Relaxed surfaces of CaMnSiO5 (C2/c)

Miller indices refer to the conventional cell with roughly a = 6.5 Å, b = 8.6 Å, c = 6.9 Å, beta = 113.6°. A slab's termination, or an adsorbate's site, needn't be the most stable one. Unless it was free, the lattice is the bulk crystal's, which may come from another functional.

A (100) slab (8 Ca, 8 Mn, 40 O and 8 Si atoms), relaxed in r2SCAN+U:
64
Lattice="6.8741 0 0 0 8.5611 0 0 0 26.1144" pbc="T T F"
O 4.311 0.649 7.666
O 0.874 7.912 7.666
O 6.428 2.449 8.106
O 2.991 6.112 8.106
Ca 1.924 1.323 8.404
O 1.779 3.711 8.38
O 5.216 4.85 8.379
Ca 5.361 7.238 8.404
Si 5.106 1.612 8.655
Si 1.669 6.949 8.655
Mn 0.006 4.116 8.758
Mn 3.443 4.445 8.758
O 3.998 2.674 9.265
O 0.561 5.888 9.265
O 5.757 0.604 9.796
O 2.32 7.957 9.796
O 6.615 3.692 10.503
O 3.177 4.869 10.503
O 1.594 1.76 10.891
O 5.031 6.801 10.891
Mn 2.088 0 11.543
Mn 5.525 0 11.543
O 3.808 0.603 11.599
Si 0.413 2.631 11.592
Ca 3.809 2.833 11.608
Ca 0.374 5.727 11.608
Si 3.851 5.93 11.592
O 0.371 7.957 11.599
O 6.049 1.754 12.185
O 2.612 6.807 12.185
O 1.045 3.651 12.691
O 4.482 4.909 12.691
O 1.835 0.629 13.424
O 5.272 7.932 13.424
O 3.705 2.527 13.929
O 0.268 6.034 13.929
Ca 5.943 1.447 14.506
Si 2.466 1.649 14.522
O 5.946 3.677 14.516
O 2.509 4.884 14.516
Si 5.904 6.911 14.522
Ca 2.508 7.114 14.506
Mn 0.792 4.28 14.571
Mn 4.229 4.281 14.571
O 1.286 2.521 15.224
O 4.723 6.04 15.224
O 3.14 0.588 15.611
O 6.576 7.973 15.611
O 3.997 3.676 16.318
O 0.56 4.884 16.318
O 5.756 1.607 16.85
O 2.319 6.954 16.849
Mn 2.874 0.165 17.356
Mn 6.311 8.396 17.356
Si 4.648 2.669 17.459
Si 1.211 5.893 17.459
O 1.101 0.569 17.735
Ca 0.956 2.957 17.71
Ca 4.393 5.603 17.71
O 4.538 7.992 17.734
O 3.326 1.832 18.009
O 6.763 6.73 18.009
O 5.443 3.631 18.448
O 2.006 4.93 18.448
